Relaxed structures: amorphous Si92Ca8 oxynitride with 75% N

A learned potential made each cell by melting and quenching, and DFT then relaxed it at 0 K.

A cell of the glass, with its volume free (Ca3N44O15Si39), relaxed in r2SCAN+rVV10:
101
Lattice="10.5124 0 0 0 10.5124 0 0 0 10.5124" pbc="T T T"
N 4.207 0.358 0.098
Si 7.915 1.87 0.098
O 8.419 5.187 0.131
N 9.308 8.528 0.15
Si 1.658 5.651 0.226
Si 5.615 7.862 0.208
N 5.668 4.568 0.309
N 6.423 9.385 0.293
O 8.424 0.448 0.668
N 1.292 7.35 0.659
N 0.547 4.576 0.775
Si 8.021 9.389 0.866
Si 2.935 7.604 1.146
N 3.118 5.812 1.21
O 7.492 2.886 1.308
Si 0.091 8.364 1.282
Si 4.77 5.528 1.438
Si 1.223 0.852 1.634
Si 5.99 3.431 1.6
O 5.554 6.985 1.583
O 0.72 9.811 1.7
Si 4.323 0.73 1.763
O 5.256 2.032 1.864
N 2.78 1.223 2.355
N 10.454 1.715 2.433
N 7.91 8.955 2.48
N 2.944 8.142 2.708
N 5.265 4.54 2.75
O 10.133 7.797 2.81
N 5.03 10.121 2.988
Ca 1.391 6.267 3.064
O 7.585 0.857 3.246
Si 6.75 9.961 3.323
Si 9.208 1.011 3.462
Si 0.134 2.969 3.642
Si 3.755 9.101 3.754
N 0.184 4.617 3.909
Si 8.986 8.583 3.874
Si 2.817 1.496 4.058
Si 5.745 4.909 4.328
N 9.899 10.125 4.327
O 1.48 2.352 4.411
N 9.203 2.401 4.442
N 6.796 6.295 4.38
N 2.656 10.29 4.55
N 6.571 3.426 4.746
N 7.274 9.131 4.75
N 3.928 2.39 5.034
Si 6.23 7.873 5.024
N 4.561 8.119 5.017
Si 0.991 10.158 5.153
Si 8.101 3.194 5.426
N 9.223 7.427 5.357
Si 5.574 2.238 5.507
Si 10.432 4.827 5.517
N 4.427 5.222 5.532
O 6.1 0.765 5.748
Si 7.894 6.361 5.699
N 8.668 4.837 6.042
O 0.021 3.379 6.323
Si 3.842 3.737 6.338
Si 4.378 6.816 6.252
N 0.896 8.899 6.315
Ca 8.19 0.109 6.509
N 1.222 0.8 6.46
N 0.765 5.977 6.458
Si 10.501 7.502 6.571
Ca 4.008 0.168 6.72
N 6.494 7.167 6.662
Si 1.262 2.449 6.902
N 8.029 2.527 7.048
N 2.32 3.827 7.039
N 5.22 2.955 7.071
N 3.57 7.245 7.567
Si 8.745 4.04 7.731
Si 1.095 10.007 7.654
Si 1.216 5.019 7.877
Si 6.557 2.772 8.103
O 10.173 7.672 8.175
Si 6.593 8.108 8.182
N 7.927 9.086 8.194
O 3.404 1.53 8.37
O 0.8 2.321 8.417
N 5.244 9.325 8.393
N 7.242 4.3 8.552
N 10.103 4.663 8.554
N 2.452 9.682 8.64
Si 3.671 8.446 8.703
N 10.237 10.398 8.652
Si 9.376 8.888 8.973
O 2.02 5.599 9.14
N 6.624 1.516 9.395
Si 0.063 1.423 9.502
N 6.452 6.944 9.508
Si 2.857 0.677 9.589
Si 5.669 0 9.7
Si 6.947 5.31 9.9
N 9.353 2.536 10.029
Si 9.783 4.29 10.274
N 3.947 8.06 10.361
N 1.445 1.142 10.497

A cell of the glass, with its volume free (Ca3N44O15Si39), relaxed in r2SCAN+rVV10:
101
Lattice="10.6213 0 0 0 10.6213 0 0 0 10.6213" pbc="T T T"
N 1.888 4.185 0.129
O 3.198 6.57 0.321
N 3.357 9.154 0.277
N 6.276 7.06 0.537
Si 7.058 8.545 0.49
Si 1.862 2.449 0.615
N 0.679 8.239 0.687
N 0.293 1.761 0.778
O 7.667 4.619 0.754
Si 9.674 8.678 0.907
Si 7.118 3.037 1.025
N 9.575 10.365 1.1
Si 2.442 5.396 1.162
N 8.577 2.511 1.614
N 3.055 2.14 1.767
Si 9.649 1.199 1.943
O 3.787 4.811 1.925
Ca 4.586 7.243 2.114
O 7.396 8.954 2.086
N 5.921 2.961 2.201
N 1.209 6.028 2.182
Si 4.199 3.232 2.337
Si 0.73 7.695 2.317
N 9.621 7.869 2.449
Ca 3.152 10.371 2.408
O 10.415 3.859 2.781
Si 8.972 3.149 3.198
O 4.987 9.162 3.234
N 1.53 8.717 3.336
Si 8.327 8.449 3.383
Si 0.643 5.063 3.503
N 9.346 1.49 3.653
Si 6.195 3.258 3.903
N 7.769 4.223 3.877
N 4.488 3.389 4.038
N 2.049 4.801 4.365
N 7.742 7.235 4.512
N 3.655 7.265 4.528
N 10.164 5.621 4.656
Si 8.426 5.662 4.735
Si 4.604 8.729 4.731
Si 2.209 8.398 4.806
N 8.397 9.639 4.786
Si 3.066 3.554 4.95
Si 9.221 0.565 5.131
N 2.277 2.058 5.066
O 6.61 2.188 5.065
N 3.235 9.762 5.119
Si 2.793 6.033 5.359
O 0.151 0.451 5.587
Si 3.122 0.703 5.751
Si 7.474 8.497 5.777
O 0.154 3.285 6.02
N 5.742 8.606 5.97
N 1.703 7.297 6.071
O 4.616 1.17 6.216
N 3.577 4.702 6.158
Si 0.922 1.755 6.321
Si 10.269 4.814 6.253
N 8.587 5.243 6.403
N 8.598 1.473 6.515
Si 7.038 2.067 6.637
N 2.197 0.816 7.125
N 5.85 5.933 7.26
N 6.752 3.552 7.533
Si 4.563 4.77 7.493
O 0.558 5.475 7.461
Si 5.803 7.671 7.466
N 7.528 8.145 7.501
Si 7.408 5.159 7.58
Si 0.918 7.103 7.61
Si 4.687 1.243 7.841
O 0.247 1.706 7.895
N 6.379 1.06 7.964
O 10.082 7.751 7.981
Si 9.303 1.88 8.079
N 4.385 3.025 8.377
O 9.079 3.331 8.715
N 3.43 5.261 8.712
Si 8.627 7.568 8.7
Si 2.222 0.661 8.773
N 4.691 7.947 8.766
N 3.923 0.154 8.859
N 1.928 7.642 8.894
N 8.007 5.957 9.043
Si 6.013 3.19 9.061
N 8.865 0.691 9.3
Si 2.91 3.72 9.32
Si 3.395 6.866 9.301
Si 7.117 0.639 9.524
N 2.239 2.173 9.571
N 1.074 10.305 9.612
Si 4.579 9.466 9.749
O 5.806 4.647 9.809
Si 1.793 8.836 10.203
N 6.262 9.863 10.234
Si 10.304 0.46 10.292
N 6.625 2.17 10.26
N 8.589 8.307 10.274
Si 6.92 5.734 10.4
Ca 9.875 4.084 10.594

A cell of the glass, with its volume free (Ca3N44O15Si39), relaxed in r2SCAN+rVV10:
101
Lattice="10.4665 0 0 0 10.4665 0 0 0 10.4665" pbc="T T T"
N 4.13 0.617 0.421
Si 5.579 4.662 0.461
O 1.956 4.895 0.473
Si 9.516 6.748 0.588
N 8.118 7.929 0.668
O 1.292 0.34 0.855
N 6.73 1.751 0.887
O 0.408 2.919 1.189
Si 5.369 0.86 1.442
N 4.388 5.281 1.618
N 8.769 0.086 1.66
N 6.715 4.817 1.774
Si 2.785 4.964 1.835
N 6.083 9.668 1.834
Si 7.809 9.161 1.889
Si 7.931 1.522 2.047
N 3.635 8.367 2.032
N 9.629 5.734 2.051
O 2.741 3.41 2.414
Si 8.224 4.679 2.53
Si 2.193 7.866 2.541
Si 1.133 0.196 2.557
N 8.704 3.014 2.558
N 1.922 6.204 2.671
Si 10.41 2.802 2.777
Si 5.538 5.641 2.838
Si 5.06 8.693 2.847
O 2.644 0.62 2.932
N 4.864 1.721 2.881
N 0.889 8.94 2.919
N 6.028 7.285 3.099
Si 3.252 2.097 3.22
Si 0.384 5.706 3.314
N 0.211 1.293 3.405
N 8.491 8.407 3.453
O 7.146 1.049 3.565
N 0.537 4.071 3.864
N 7.852 5.437 4.041
Si 5.6 0.811 4.097
Si 7.463 7.192 4.096
Si 10.143 8.414 4.151
N 4.942 9.661 4.299
N 5.137 5.229 4.539
N 0.284 6.857 4.627
Ca 8.916 0.673 4.711
N 2.768 2.478 4.844
Si 1.715 3.782 5.146
Si 6.722 5.228 5.345
N 2.469 5.276 5.496
N 3.199 7.656 5.497
N 10.126 9.351 5.508
N 5.215 1.527 5.559
Si 4.007 6.027 5.613
Si 1.592 6.753 5.831
N 7.058 6.926 5.776
Si 4.114 9.2 5.772
Si 3.558 1.597 6.08
N 6.734 3.923 6.433
N 3.01 10.457 6.372
N 8.974 2.149 6.473
Si 5.589 2.681 6.714
N 0.986 3.378 6.705
N 5.421 9.094 6.932
Si 0.025 1.996 6.984
Si 9.644 9.601 7.038
N 4.896 6.226 7.13
Si 6.083 7.477 7.056
O 8.07 10.082 7.162
N 4.009 2.614 7.411
Si 7.961 3.104 7.388
N 0.836 6.268 7.402
N 0.388 0.461 7.568
O 9.047 4.623 7.553
Si 0.324 4.671 7.645
Si 1.938 10.096 7.644
O 1.629 8.523 7.678
O 6.588 1.969 7.786
Si 6.707 9.666 8.008
O 9.739 8.508 8.244
N 6.871 7.99 8.539
Si 0.638 7.534 8.601
O 3.418 4.796 8.839
Si 4.308 6.161 8.775
Si 3.779 3.225 9.001
O 2.501 10.329 9.126
N 8.033 3.01 9.19
N 0.168 4.088 9.244
O 3.436 7.397 9.195
O 6.506 0.205 9.286
Si 8.956 4.385 9.3
Si 6.617 2.03 9.637
N 2.402 2.484 9.793
N 5.758 6.016 9.844
N 5.283 3.252 9.855
Si 7.218 6.974 9.877
N 8.517 5.829 9.964
N 0.399 7.441 10.278
Ca 4.493 8.897 10.283
Ca 9.939 9.756 10.316
Si 2.61 0.886 10.405
Si 1.238 3.557 10.435

A cell of the glass, with its volume free (Ca4N44O14Si38), relaxed in r2SCAN+rVV10:
100
Lattice="10.6093 0 0 0 10.6093 0 0 0 10.6093" pbc="T T T"
N 4.781 1.387 0.036
Si 7.202 5.256 0.123
Ca 1.017 7.771 0.164
N 6.896 9.825 0.153
O 2.548 9.501 0.325
Si 0.315 2.146 0.581
N 1.965 1.483 0.693
N 8.679 4.484 0.652
Si 6.506 8.259 0.798
N 4.781 8.055 0.933
O 0 6.095 1.189
Si 2.283 10.593 1.536
N 6.53 4.756 1.591
Si 4.897 1.308 1.766
Si 7.483 10.264 1.755
N 9.056 10.467 1.875
O 3.737 0.23 2.21
O 6.36 0.786 2.23
Si 8.036 4.228 2.218
N 4.073 5.632 2.185
Si 4.099 7.403 2.376
N 6.935 8.762 2.389
N 10.605 2.044 2.536
Si 5.209 4.459 2.574
N 2.333 7.354 2.624
N 1.053 9.883 2.553
N 4.843 2.745 2.696
Si 0.197 5.588 2.753
Si 10.221 0.306 2.86
N 1.474 4.567 3.031
N 7.913 2.777 3.131
Si 2.692 5.651 3.174
N 9.425 4.728 3.429
O 6.893 6.557 3.522
Si 1.171 8.316 3.495
Si 9.553 2.9 3.698
N 10.594 6.967 3.841
Si 6.32 2.611 3.861
Si 6.465 8.131 3.873
N 4.69 7.849 3.964
Ca 2.538 2.608 4.073
N 5.94 4.279 4.173
O 9.866 0.203 4.502
O 3.459 0.64 4.706
O 3.362 5.548 4.667
Si 6.68 5.6 4.839
Si 9.647 5.916 4.954
N 1.588 8.929 4.997
N 6.183 1.672 5.193
N 7.121 8.655 5.349
N 9.854 2.681 5.39
Si 4.239 6.781 5.36
Si 2.379 10.406 5.468
N 8.129 6.013 5.668
Si 10.196 1.023 5.883
N 1.301 1.034 6.032
N 5.745 6.387 6.059
Si 5.047 2.016 6.361
N 10.44 5.241 6.384
Si 7.212 7.339 6.396
Ca 7.227 10.594 6.43
Si 1.952 8.208 6.498
N 3.458 2.85 6.596
N 3.109 7.028 6.63
Si 10.015 3.597 6.875
N 2.758 9.607 6.981
O 4.977 0.536 7.117
Si 2.068 1.998 7.236
N 9.423 0.544 7.316
O 0.576 7.726 7.321
N 5.681 3.122 7.551
N 0.85 3.066 7.756
Si 0.234 6.157 7.796
O 7.817 7.71 7.883
N 8.723 3.162 7.978
Si 4.187 3.779 7.984
Si 3.815 10.4 7.993
O 4.323 5.365 8.22
Si 3.109 6.429 8.252
Si 7.071 3.119 8.498
N 1.64 5.537 8.521
N 2.688 0.965 8.586
Si 8.984 1.522 8.714
Ca 0.435 10.148 8.722
N 7.202 1.424 9.069
Si 1.555 3.946 9.101
N 9.727 6.049 9.162
N 4.803 9.737 9.202
Si 8.612 7.452 9.328
N 3.157 3.386 9.379
O 6.721 4.419 9.443
N 2.955 7.617 9.382
O 9.69 8.591 9.695
Si 6.015 0.336 9.849
N 10.074 1.324 9.981
Si 3.184 1.794 10.046
Si 3.874 8.681 10.226
N 0.597 3.791 10.508
N 7.366 6.99 10.506
Si 10.077 5.052 10.575

A cell of the glass, with its volume free (Ca3N44O15Si39), relaxed in r2SCAN+rVV10:
101
Lattice="10.5645 0 0 0 10.5645 0 0 0 10.5645" pbc="T T T"
Ca 2.971 5.963 0.115
N 5.293 5.224 0.183
Si 5.375 9.437 0.364
O 0.505 9.936 0.4
Si 9.324 5.123 0.468
O 9.123 3.536 0.605
Si 7.704 7.43 0.749
Si 0.574 0.977 0.754
Si 5.534 3.669 0.908
N 9.218 8.079 1.039
N 7.624 1.413 1.129
Si 2.574 2.833 1.206
N 2.142 1.186 1.345
N 4.249 2.734 1.52
Ca 8.65 10.14 1.714
Si 8.732 2.475 1.82
Si 5.543 5.949 1.872
N 9.872 5.672 2.04
N 1.406 6.991 1.977
O 2.938 9.22 2.015
O 5.505 9.463 2.018
N 10.15 1.426 2.086
N 4.064 6.64 2.225
N 6.736 7.146 2.206
Si 10.235 7.414 2.16
N 1.707 3.862 2.265
N 6.184 4.417 2.339
Si 0.961 5.357 2.439
Si 2.56 0.116 2.657
Si 2.865 7.677 2.666
Si 4.463 2.419 3.232
Si 6.17 8.461 3.191
N 8.53 3.228 3.273
O 7.611 9.213 3.539
N 3.612 0.959 3.716
Si 7.019 3.782 3.729
N 1.217 10.418 3.706
Si 0.038 1.166 3.761
N 10.174 8.199 3.77
N 6.002 2.356 3.97
N 3.628 3.662 4.03
O 1.063 5.317 4.09
Si 1.894 3.844 4.226
O 9.354 0.25 4.363
N 2.597 7.999 4.361
Si 1.068 8.859 4.541
Si 8.944 9.222 4.488
Ca 9.468 4.823 4.551
N 0.506 2.638 4.699
N 5.525 8.5 4.889
N 7.268 4.889 5.048
Si 3.264 0.929 5.458
Si 5.979 1.759 5.567
Si 3.838 8.384 5.56
Si 3.977 3.691 5.716
N 2.389 4.188 5.921
N 6.835 0.367 6.073
N 4.372 2.037 6.125
N 8.412 8.775 6.052
Si 6.691 9.243 6.125
N 3.362 9.912 6.09
N 0.614 9.055 6.234
N 1.769 1.138 6.372
Si 0.496 2.232 6.475
N 6.942 2.737 6.572
Si 6.732 4.416 6.572
N 5.001 4.784 6.553
Si 1.85 10.124 6.926
Si 7.816 1.445 7.132
N 9.58 1.523 7.085
N 3.624 7.54 7.145
Si 9.714 8.731 7.203
Si 1.817 4.689 7.346
O 0.838 5.965 7.271
Si 4.361 5.994 7.552
O 6.181 8.917 7.619
N 0.831 3.375 7.8
O 7.302 4.689 8.135
O 9.555 7.335 8.095
O 3.068 5.219 8.353
N 5.661 6.483 8.533
Si 2.99 8.379 8.643
N 9.961 9.786 8.584
N 2.134 9.868 8.573
Si 9.562 0.91 8.727
Si 0.252 6.483 8.699
N 7.846 1.115 8.852
Si 5.802 8.092 8.944
N 1.427 7.628 9.364
Si 0.609 3.386 9.48
Si 6.595 5.378 9.471
Si 0.772 9.274 9.489
N 0.052 1.749 9.847
N 0.011 5.104 9.776
N 4.301 8.55 9.759
O 6.186 2.948 10.137
Si 6.84 1.421 10.239
O 5.552 0.369 10.326
O 2.085 3.424 10.296
N 6.73 8.484 10.34
N 7.905 5.926 10.475
